Relaxed crystal structures

CsScH2As2O8 (P-1), relaxed in r2SCAN:
{"group": "P-1", "cell": {"a": 7.509, "b": 9.417, "c": 10.085, "alpha": 65.39, "beta": 70.85, "gamma": 70.27}, "sites": [["Cs", "1a", 0, 0, 0], ["Cs", "2i", 0.1241, 0.1649, 0.5277], ["Sc", "1h", 0.5, 0.5, 0.5], ["Sc", "2i", 0.2954, 0.2781, 0.0557], ["H", "2i", 0.1036, 0.7351, 0.7441], ["H", "2i", 0.225, 0.5529, 0.2886], ["H", "2i", 0.4229, 0.9558, 0.7724], ["As", "2i", 0.0453, 0.4445, 0.7809], ["As", "2i", 0.408, 0.649, 0.7839], ["As", "2i", 0.4185, 0.8775, 0.2325], ["O", "2i", 0.0666, 0.3694, 0.2143], ["O", "2i", 0.0954, 0.3069, 0.9413], ["O", "2i", 0.1032, 0.63, 0.262], ["O", "2i", 0.2092, 0.79, 0.7166], ["O", "2i", 0.2404, 0.4572, 0.6409], ["O", "2i", 0.2431, 0.0485, 0.2072], ["O", "2i", 0.3253, 0.5102, 0.9389], ["O", "2i", 0.3505, 0.7355, 0.3928], ["O", "2i", 0.3852, 0.0745, 0.7506], ["O", "2i", 0.4366, 0.4244, 0.3487], ["O", "2i", 0.4802, 0.8191, 0.0851], ["O", "2i", 0.4892, 0.2358, 0.1884]]}

GaO(OH) (P212121), relaxed in r2SCAN:
{"group": "P2_12_12_1", "cell": {"a": 4.911, "b": 4.322, "c": 5.9}, "sites": [["Ga", "4a", 0.2295, 0.9868, 0.8752], ["O", "4a", 0.5999, 0.2342, 0.8742], ["O", "4a", 0.8909, 0.7475, 0.8754], ["H", "4a", 0.7175, 0.0382, 0.878]]}

GaO(OH) (P21/c), relaxed in r2SCAN:
{"group": "P2_1/c", "cell": {"a": 5.916, "b": 4.28, "c": 5.709, "beta": 121.31}, "sites": [["Ga", "2a", 0, 0, 0], ["Ga", "2b", 0.5, 0, 0], ["O", "4e", 0.1778, 0.2298, 0.3593], ["O", "4e", 0.3203, 0.7564, 0.6442], ["H", "4e", 0.2441, 0.0236, 0.4867]]}

Ga15AlO16(OH)16 (P2), relaxed in r2SCAN:
{"group": "P2", "cell": {"a": 8.579, "b": 5.921, "c": 9.718, "beta": 90.04}, "sites": [["Al", "1a", 0, 0.489, 0], ["Ga", "1a", 0, 0.0111, 0], ["Ga", "1c", 0.5, 0.5099, 0], ["Ga", "1b", 0, 0.5094, 0.5], ["Ga", "1d", 0.5, 0.0097, 0.5], ["Ga", "2e", 0.2483, 0.2605, 0.2487], ["Ga", "2e", 0.7504, 0.7589, 0.2491], ["Ga", "1c", 0.5, 0.9892, 0], ["Ga", "1b", 0, 0.9893, 0.5], ["Ga", "1d", 0.5, 0.4891, 0.5], ["Ga", "2e", 0.2486, 0.7385, 0.2486], ["Ga", "2e", 0.7508, 0.24, 0.2486], ["O", "2e", 0.1188, 0.0004, 0.1788], ["O", "2e", 0.6191, 0.5003, 0.1796], ["O", "2e", 0.1191, 0.5004, 0.6795], ["O", "2e", 0.6201, 0.0006, 0.6798], ["O", "2e", 0.1304, 0.2504, 0.429], ["O", "2e", 0.6304, 0.7503, 0.4292], ["O", "2e", 0.1275, 0.7423, 0.9307], ["O", "2e", 0.6309, 0.2507, 0.9298], ["O", "2e", 0.8812, 0.9982, 0.3232], ["O", "2e", 0.3794, 0.498, 0.3235], ["O", "2e", 0.883, 0.4983, 0.8291], ["O", "2e", 0.3787, 0.9983, 0.8254], ["O", "2e", 0.3691, 0.2483, 0.5743], ["O", "2e", 0.8696, 0.7481, 0.5748], ["O", "2e", 0.3693, 0.7482, 0.0742], ["O", "2e", 0.8724, 0.2561, 0.0728], ["H", "2e", 0.0186, -0.0007, 0.2423], ["H", "2e", 0.5191, 0.4994, 0.2423], ["H", "2e", 0.0204, 0.4998, 0.7437], ["H", "2e", 0.5214, -0.0001, 0.742], ["H", "2e", 0.2306, 0.2498, 0.492], ["H", "2e", 0.7298, 0.7494, 0.4924], ["H", "2e", 0.2276, 0.745, 0.9921], ["H", "2e", 0.731, 0.2522, 0.9924]]}

Ga15AlO16(OH)16 (Pm), relaxed in r2SCAN:
{"group": "Pm", "cell": {"a": 9.761, "b": 5.925, "c": 9.016, "beta": 90.1}, "sites": [["Al", "1a", 0.8555, 0, 0.0266], ["Ga", "1a", 0.8532, 0, 0.5281], ["Ga", "1a", 0.3525, 0, 0.225], ["Ga", "1a", 0.3534, 0, 0.726], ["Ga", "1b", 0.8521, 0.5, 0.0309], ["Ga", "1b", 0.853, 0.5, 0.5276], ["Ga", "1b", 0.353, 0.5, 0.2251], ["Ga", "1b", 0.3535, 0.5, 0.7259], ["Ga", "2c", 0.1421, 0.2499, 0.475], ["Ga", "2c", 0.1402, 0.2498, 0.9751], ["Ga", "2c", 0.6432, 0.249, 0.2764], ["Ga", "2c", 0.6436, 0.2487, 0.7798], ["O", "1a", 0.1915, 0, 0.3499], ["O", "1a", 0.1915, 0, 0.8508], ["O", "1a", 0.6915, 0, 0.4034], ["O", "1a", 0.6982, 0, 0.9053], ["O", "1b", 0.1916, 0.5, 0.3498], ["O", "1b", 0.1904, 0.5, 0.85], ["O", "1b", 0.6931, 0.5, 0.4007], ["O", "1b", 0.6928, 0.5, 0.9037], ["O", "2c", 0.8033, 0.2411, 0.1493], ["O", "2c", 0.8036, 0.2503, 0.653], ["O", "2c", 0.3015, 0.25, 0.1001], ["O", "2c", 0.3034, 0.25, 0.6007], ["O", "1a", 0.0478, 0, 0.0997], ["O", "1a", 0.0538, 0, 0.5994], ["O", "1a", 0.5528, 0, 0.1528], ["O", "1a", 0.5547, 0, 0.6556], ["O", "1b", 0.052, 0.5, 0.0996], ["O", "1b", 0.0536, 0.5, 0.5988], ["O", "1b", 0.5539, 0.5, 0.1529], ["O", "1b", 0.5542, 0.5, 0.655], ["O", "2c", 0.9413, 0.2494, 0.4031], ["O", "2c", 0.9391, 0.2423, 0.9061], ["O", "2c", 0.4416, 0.2501, 0.3487], ["O", "2c", 0.442, 0.2496, 0.8507], ["H", "1a", 0.0829, 0, 0.2032], ["H", "1a", 0.0877, 0, 0.7037], ["H", "1a", 0.589, 0, 0.0496], ["H", "1a", 0.5885, 0, 0.5513], ["H", "1b", 0.0867, 0.5, 0.2038], ["H", "1b", 0.0877, 0.5, 0.7032], ["H", "1b", 0.5872, 0.5, 0.0485], ["H", "1b", 0.5868, 0.5, 0.5508], ["H", "2c", 0.9077, 0.2469, 0.2988], ["H", "2c", 0.9071, 0.2466, 0.8013], ["H", "2c", 0.4082, 0.2501, 0.453], ["H", "2c", 0.4071, 0.2495, 0.9546]]}
